Relaxed structures from a DFT study of a C vacancy near the interface of SiO2 on the polar faces of 4H-SiC

They can include metastable forms and reference structures, such as a clean host or a free molecule. Learned potentials proposed many of the starting structures, and made any amorphous part.

A periodic cell (C90H8O63Si120, charge -2), relaxed in HSE06:
281
Lattice="11.0972 0 0 -0.4268 11.089 0 -0.8096 0.6209 25.9901" pbc="T T T"
C 4.052 4.652 0.503
C 4.927 1.65 0.649
C 3.158 7.641 0.629
C 7.955 1.066 0.733
C 0.961 5.317 0.726
C 6.146 6.881 0.706
C 8.264 9.049 0.708
C 10.843 0.127 0.777
C 1.877 2.398 0.761
C 10.005 3.07 0.798
C 7.023 3.908 0.781
C 9.175 6.085 0.803
C 0.172 8.306 0.806
C 5.296 9.834 0.781
C 2.31 10.578 0.763
Si 3.618 2.914 1.238
Si 2.742 5.868 1.179
Si 5.727 5.147 1.301
Si 4.865 8.104 1.339
Si 1.884 8.835 1.35
Si 7.023 10.344 1.279
Si 1.451 0.678 1.39
Si 6.588 2.193 1.358
Si 0.599 3.596 1.394
Si 8.727 4.339 1.397
Si -0.236 6.601 1.441
Si 7.844 7.339 1.356
Si 9.972 9.515 1.388
Si 4.026 11.06 1.368
Si 9.623 1.381 1.506
C 2.739 5.859 3.119
C 6.582 2.169 3.234
C 3.61 2.915 3.156
C 5.715 5.129 3.192
C 7.863 7.336 3.231
C 4.865 8.089 3.213
C 1.892 8.821 3.228
C 7.022 10.33 3.188
C 4.024 11.053 3.237
C 1.457 0.684 3.259
C 9.59 1.404 3.331
C 0.608 3.625 3.26
C 8.723 4.376 3.26
C -0.235 6.588 3.286
C 9.986 9.536 3.26
Si 5.297 3.405 3.846
Si 2.329 4.142 3.824
Si 4.435 6.359 3.828
Si 6.578 8.589 3.841
Si 6.159 0.446 3.865
Si 3.173 1.196 3.859
Si 0.198 1.912 3.924
Si 8.287 2.651 3.893
Si 10.433 4.86 3.896
Si 7.425 5.612 3.859
Si 1.484 7.087 3.852
Si 9.568 7.819 3.894
Si 3.594 9.324 3.868
Si 0.605 10.042 3.884
Si 8.712 10.767 3.905
C 6.155 0.435 5.744
C 3.169 1.19 5.746
C 5.299 3.399 5.734
C 2.329 4.143 5.721
C 7.427 5.613 5.739
C 4.438 6.361 5.721
C 1.478 7.085 5.733
C 6.573 8.584 5.73
C 3.591 9.321 5.748
C 0.185 1.914 5.784
C 8.285 2.65 5.759
C 10.429 4.864 5.763
C 9.568 7.822 5.765
C 0.605 10.044 5.765
C 8.706 10.77 5.774
Si 1.466 0.686 6.401
Si 9.564 1.412 6.389
Si 6.574 2.156 6.377
Si 3.596 2.91 6.386
Si 0.628 3.643 6.384
Si 8.714 4.378 6.376
Si 5.714 5.13 6.365
Si 2.747 5.859 6.385
Si -0.231 6.592 6.374
Si 7.846 7.345 6.369
Si 4.866 8.087 6.378
Si 1.891 8.809 6.386
Si 9.993 9.547 6.404
Si 6.995 10.297 6.405
Si 4.021 11.044 6.391
C 9.561 1.408 8.246
C 6.573 2.148 8.239
C 0.633 3.642 8.249
C 8.717 4.375 8.239
C 5.71 5.134 8.233
C -0.229 6.595 8.236
C 7.839 7.353 8.232
C 1.459 0.688 8.268
C 3.595 2.906 8.261
C 2.742 5.856 8.268
C 4.864 8.087 8.26
C 1.886 8.802 8.254
C 9.989 9.551 8.272
C 6.988 10.302 8.283
C 4.013 11.043 8.265
Si 6.975 3.879 8.836
Si 9.143 6.135 8.826
Si 7.858 0.939 8.922
Si 4.871 1.679 8.928
Si 1.901 2.409 8.93
Si 10.028 3.12 8.851
Si 4.018 4.622 8.921
Si 1.038 5.358 8.915
Si 6.138 6.856 8.899
Si 3.168 7.58 8.921
Si 0.177 8.316 8.901
Si 8.269 9.069 8.912
Si 5.275 9.813 8.943
Si 2.305 10.53 8.896
Si -0.679 11.282 8.91
C 10.046 3.105 10.7
C 6.974 3.877 10.675
C 9.138 6.142 10.663
C 2.279 10.509 10.737
C 7.866 0.946 10.818
C 4.882 1.696 10.802
C 1.906 2.404 10.818
C 4.025 4.622 10.804
C 1.037 5.348 10.811
C 6.132 6.864 10.785
C 3.168 7.574 10.813
C 0.161 8.301 10.775
C 8.254 9.072 10.792
C 5.255 9.826 10.837
C -0.689 11.284 10.781
Si 8.723 4.37 11.087
Si 1.471 0.655 11.415
Si 6.592 2.186 11.449
Si 5.75 5.119 11.392
Si -0.277 6.567 11.395
Si 7.85 7.324 11.39
Si 1.869 8.799 11.42
Si 9.981 9.556 11.391
Si 9.584 1.434 11.459
Si 3.609 2.894 11.524
Si 0.61 3.614 11.456
Si 2.757 5.843 11.457
Si 4.856 8.105 11.492
Si 6.963 10.315 11.456
Si 3.923 11.085 11.505
C 8.755 4.359 12.804
C 1.544 0.583 13.232
C 5.817 5.12 13.268
C -0.313 6.515 13.286
C 7.865 7.296 13.279
C 1.801 8.71 13.277
C 9.963 9.555 13.25
C 6.935 10.336 13.332
C 9.625 1.458 13.431
C 6.676 2.247 13.362
C 3.646 2.87 13.414
C 0.594 3.598 13.393
C 2.78 5.822 13.353
C 4.855 8.103 13.43
Si 10.213 4.777 13.829
Si 7.639 5.451 13.778
Si 9.568 7.814 13.827
Si 0.596 10.017 13.845
Si 3.678 0.589 13.853
Si 8.387 2.896 13.853
Si 5.344 3.424 13.916
Si 4.53 6.32 13.927
Si 1.398 7.013 13.886
Si 8.684 10.798 13.913
Si 6.069 0.576 14.04
Si 0.343 1.81 13.962
Si 2.317 4.099 14.007
Si 6.604 8.577 13.957
Si 3.403 9.251 14.14
C 8.737 4.415 15.115
H 1.241 7.032 15.34
O 3.141 0.846 15.495
O 9.514 7.935 15.463
O 0.68 10.168 15.496
O 8.737 10.519 15.545
O 0.582 1.632 15.627
O 5.534 3.618 15.562
O 2.056 4.404 15.64
O 4.757 6.133 15.567
O 6.969 8.583 15.59
O 6.356 0.486 15.651
O 3.19 8.696 15.711
Si 1.7 0.482 16.104
Si 8.475 9.014 16.093
H 8.724 4.451 16.2
Si 5.184 4.874 16.498
H 10.502 1.719 17.066
Si 2.414 5.014 17.09
Si 6.278 0.776 17.196
O 2.405 6.62 17.222
Si 3.014 8.122 17.19
O 3.908 4.494 17.428
O 7.474 1.825 17.461
O 6.279 5.234 17.642
O 4.921 1.501 17.742
O 8.744 8.96 17.668
O 1.351 11.434 17.739
O 10.094 1.558 17.93
O 4.491 8.164 17.861
O 6.029 10.421 17.942
O 2.022 8.974 18.159
O 1.507 4.429 18.306
Si 8.709 2.185 18.406
O 8.831 3.808 18.528
Si 5.558 9.05 18.663
O 8.989 6.518 18.752
Si 8.397 8.022 18.92
Si 1.507 10.31 18.903
O 6.787 8.063 19.037
Si 4.584 2.205 19.155
Si 5.895 5.024 19.233
O 3.017 2.541 19.37
O 5.478 3.488 19.483
Si 8.738 5.097 19.495
Si 1.892 3.645 19.669
H 4.869 5.945 19.711
O 0.087 10.118 19.664
O 8.301 1.498 19.817
O 7.249 5.215 20.112
O 4.89 9.497 20.06
O 2.55 10.652 20.133
O 9.049 8.674 20.238
O 5.036 1.122 20.263
O 0.535 2.974 20.254
O 9.809 4.872 20.685
Si 4.087 10.745 20.663
Si -0.982 9.738 20.804
O 2.427 4.65 20.865
Si 8.719 1.192 21.326
Si -0.501 3.613 21.331
O 9.29 11.005 21.386
O 9.553 2.496 21.818
O 1.065 6.704 21.753
O -0.219 9.018 22.045
O 7.366 0.957 22.216
Si 1.671 5.256 22.164
O 4.519 10.703 22.232
O 0.435 4.239 22.52
Si 0.203 7.644 22.746
Si 5.629 11.553 23.059
O 9.977 6.808 23.213
O 2.556 5.526 23.494
O 5.229 1.597 23.836
O 1.147 7.93 24.037
O 8.832 4.48 24.123
O 4.111 3.718 24.236
O 5.08 6.013 24.322
O 3.927 8.199 24.281
O 6.666 8.273 24.297
O 2.369 10.13 24.344
O 6.165 10.681 24.3
O -0.005 11.27 24.348
O 2.63 1.593 24.372
O 9.76 2.051 24.356
O 8.707 10.396 24.359
Si 9.592 5.897 24.483
Si 3.681 5.195 24.612
Si 4.08 2.22 24.757
Si 5.311 7.536 24.835
Si 2.431 8.577 24.774
Si 7.307 9.698 24.849
Si 1.495 11.339 24.916
Si 9.629 11.645 24.913
Si 8.792 3.143 25.07
O 7.439 2.169 25.348
O -0.101 5.69 25.303
O 8.548 6.781 25.36
H 0.984 3.026 25.658
H 6.244 4.516 25.678
H -0.66 8.883 25.702
H 4.457 10.466 25.68

A periodic cell (C90H8O63Si120, charge -2), relaxed in HSE06:
281
Lattice="11.0972 0 0 -0.4268 11.089 0 -0.8096 0.6209 25.9901" pbc="T T T"
C 4.069 4.643 0.505
C 3.178 7.635 0.632
C 7.978 1.056 0.742
C 4.949 1.644 0.657
C 0.981 5.309 0.732
C 6.167 6.872 0.705
C 8.286 9.041 0.708
C 10.864 0.124 0.777
C 1.9 2.392 0.771
C 10.028 3.062 0.801
C 7.048 3.901 0.782
C 9.198 6.079 0.814
C 0.197 8.301 0.811
C 5.319 9.828 0.789
C 2.331 10.573 0.77
Si 3.641 2.908 1.247
Si 2.764 5.862 1.182
Si 5.749 5.138 1.299
Si 4.889 8.097 1.341
Si 7.049 10.337 1.286
Si 1.473 0.673 1.397
Si 6.613 2.187 1.363
Si 0.621 3.589 1.402
Si 8.752 4.331 1.403
Si -0.212 6.596 1.449
Si 7.867 7.332 1.358
Si 1.909 8.83 1.357
Si 9.996 9.51 1.39
Si 4.049 11.054 1.375
Si 9.648 1.376 1.514
C 2.768 5.856 3.125
C 6.615 2.165 3.24
C 3.64 2.912 3.165
C 5.746 5.124 3.192
C 7.895 7.332 3.234
C 4.896 8.085 3.216
C 1.924 8.819 3.236
C 7.055 10.326 3.194
C 4.054 11.049 3.245
C 1.488 0.681 3.267
C 9.623 1.401 3.339
C 0.638 3.621 3.27
C 8.755 4.37 3.267
C -0.201 6.585 3.294
C 10.02 9.534 3.263
Si 2.361 4.14 3.831
Si 4.467 6.353 3.829
Si 6.612 8.584 3.843
Si 6.192 0.442 3.871
Si 3.205 1.192 3.868
Si 0.232 1.908 3.937
Si 8.32 2.646 3.901
Si 5.33 3.4 3.851
Si 10.466 4.858 3.904
Si 7.457 5.608 3.862
Si 1.518 7.087 3.863
Si 9.602 7.818 3.9
Si 3.627 9.32 3.875
Si 0.64 10.039 3.894
Si 8.748 10.763 3.911
C 6.197 0.431 5.749
C 5.337 3.395 5.738
C 2.366 4.144 5.729
C 7.466 5.611 5.742
C 4.476 6.356 5.719
C 1.519 7.092 5.748
C 6.615 8.58 5.73
C 3.209 1.189 5.757
C 0.228 1.911 5.801
C 8.325 2.647 5.769
C 10.469 4.867 5.772
C 9.611 7.824 5.772
C 3.633 9.32 5.757
C 0.649 10.046 5.778
C 8.753 10.768 5.779
Si 1.512 0.684 6.423
Si 9.606 1.408 6.402
Si 6.614 2.152 6.384
Si 3.636 2.911 6.393
Si 0.666 3.645 6.393
Si 8.754 4.377 6.381
Si 5.753 5.126 6.365
Si 2.787 5.861 6.392
Si -0.189 6.598 6.385
Si 7.89 7.344 6.371
Si 4.909 8.079 6.374
Si 1.936 8.818 6.408
Si 10.04 9.548 6.416
Si 7.044 10.293 6.403
Si 4.064 11.043 6.4
C 6.615 2.145 8.245
C 8.762 4.377 8.242
C 5.754 5.131 8.232
C -0.179 6.607 8.249
C 7.893 7.352 8.233
C 4.914 8.074 8.247
C 1.517 0.689 8.3
C 9.608 1.404 8.261
C 3.637 2.911 8.27
C 0.672 3.647 8.258
C 2.786 5.863 8.277
C 1.943 8.824 8.287
C 10.049 9.556 8.288
C 7.051 10.296 8.272
C 4.072 11.043 8.276
Si 7.02 3.876 8.839
Si 9.195 6.135 8.833
Si 7.899 0.932 8.932
Si 4.914 1.682 8.937
Si 1.941 2.421 8.938
Si 10.066 3.122 8.858
Si 4.063 4.63 8.924
Si 1.081 5.366 8.922
Si 6.194 6.849 8.895
Si 3.22 7.588 8.928
Si 0.237 8.327 8.928
Si 8.332 9.066 8.917
Si 5.347 9.793 8.913
Si -0.625 11.287 8.935
Si 2.382 10.55 8.95
C 10.074 3.106 10.705
C 7.013 3.869 10.669
C 9.201 6.139 10.67
C 7.896 0.93 10.823
C 4.911 1.707 10.815
C 1.937 2.436 10.831
C 4.065 4.64 10.814
C 1.076 5.36 10.818
C 6.201 6.845 10.775
C 3.224 7.59 10.819
C 0.246 8.326 10.811
C 8.342 9.062 10.792
C 5.361 9.771 10.768
C 2.403 10.562 10.835
C -0.618 11.299 10.817
Si 8.754 4.371 11.092
Si 1.54 0.701 11.45
Si 5.805 5.11 11.393
Si -0.222 6.587 11.412
Si 7.918 7.318 11.391
Si 10.05 9.568 11.423
Si 9.599 1.432 11.464
Si 6.615 2.179 11.48
Si 3.631 2.931 11.508
Si 0.621 3.635 11.463
Si 2.788 5.87 11.456
Si 4.933 8.075 11.474
Si 1.961 8.845 11.46
Si 7.031 10.276 11.464
Si 4.168 11.049 11.518
C 8.749 4.339 12.81
C 1.564 0.719 13.307
C 6.567 2.184 13.344
C 5.838 5.1 13.268
C 2.781 5.896 13.347
C -0.253 6.552 13.305
C 7.941 7.266 13.274
C 1.955 8.855 13.33
C 10.039 9.596 13.288
C 6.946 10.24 13.307
C 9.572 1.451 13.417
C 3.57 3.04 13.445
C 0.559 3.635 13.405
C 4.95 7.996 13.391
Si 8.295 2.858 13.843
Si 10.192 4.795 13.842
Si 7.652 5.443 13.779
Si 9.624 7.838 13.84
Si 5.368 3.42 13.927
Si 4.562 6.286 13.907
Si 1.459 7.124 13.9
Si 6.676 8.519 13.926
Si 0.677 10.092 13.903
Si 8.63 10.783 13.919
Si 4.987 11.286 13.87
Si 0.222 1.873 13.991
Si 2.237 4.24 14.012
Si 3.295 1.282 14.089
Si 3.697 9.22 14.165
C 8.71 4.403 15.117
H 1.288 7.145 15.35
O 5.911 0.394 15.497
O 9.557 7.955 15.475
O 5.513 3.616 15.577
O 1.961 4.494 15.64
O 4.729 6.128 15.551
O 6.992 8.509 15.575
O 0.745 10.261 15.552
O 8.694 10.508 15.559
O 2.856 1.288 15.706
O 0.318 1.645 15.666
O 3.313 8.72 15.726
Si 8.468 8.992 16.099
Si 1.495 0.616 16.242
H 8.687 4.448 16.202
Si 5.144 4.88 16.497
Si 6.111 0.662 17.034
H 10.284 1.663 17.021
Si 2.36 5.061 17.098
O 2.348 6.665 17.226
Si 3.024 8.139 17.188
O 7.358 1.675 17.291
O 3.847 4.509 17.401
O 6.214 5.268 17.649
O 8.729 8.919 17.678
O 4.827 1.378 17.756
O 5.966 10.322 17.794
O 1.181 11.493 17.85
O 9.937 1.513 17.913
O 4.453 8.071 17.94
O 2.032 9.059 18.093
Si 8.509 2.092 18.329
O 1.465 4.458 18.313
O 8.612 3.719 18.476
Si 5.538 9.019 18.642
O 8.908 6.431 18.682
Si 8.37 7.949 18.904
Si 1.46 10.308 18.932
O 6.765 8.046 19.049
Si 4.544 2.161 19.133
Si 5.832 4.996 19.229
O 2.987 2.544 19.328
O 5.472 3.434 19.387
Si 8.638 5.017 19.439
Si 1.862 3.634 19.651
H 4.778 5.865 19.744
O 0.059 10.02 19.681
O 8.124 1.422 19.76
O 4.901 9.55 20.025
O 7.179 5.195 20.117
O 0.518 2.927 20.216
O 9.06 8.531 20.238
O 2.514 10.631 20.154
O 4.964 1.144 20.312
O 9.751 4.783 20.587
Si 4.057 10.744 20.67
Si 10.066 9.655 20.799
O 2.392 4.617 20.866
Si 8.636 1.126 21.248
Si -0.548 3.551 21.268
O 9.192 10.925 21.294
O 9.51 2.414 21.726
O 1.052 6.68 21.764
O -0.261 8.999 22.073
O 7.325 0.912 22.198
Si 1.624 5.213 22.162
O 4.488 10.663 22.239
O 0.362 4.207 22.468
Si 0.201 7.629 22.758
Si 5.605 11.512 23.059
O 9.982 6.785 23.224
O 2.513 5.449 23.502
O 5.225 1.562 23.846
O 1.164 7.922 24.035
O 8.835 4.469 24.131
O 4.15 3.707 24.245
O 9.774 2.048 24.341
O 5.059 6.013 24.307
O 3.942 8.208 24.283
O 6.684 8.254 24.299
O 2.378 10.129 24.348
O 6.164 10.652 24.298
O 2.634 1.599 24.387
O 8.714 10.397 24.357
O 0.007 11.263 24.352
Si 9.602 5.879 24.495
Si 3.674 5.175 24.606
Si 4.093 2.211 24.767
Si 5.32 7.528 24.832
Si 2.444 8.576 24.775
Si 7.32 9.686 24.848
Si 1.506 11.338 24.924
Si 9.64 11.643 24.909
Si 8.809 3.131 25.073
O -0.087 5.675 25.311
O 7.462 2.151 25.355
O 8.568 6.773 25.371
H 1.007 3.022 25.668
H 6.269 4.508 25.678
H -0.632 8.877 25.708
H 4.481 10.463 25.687
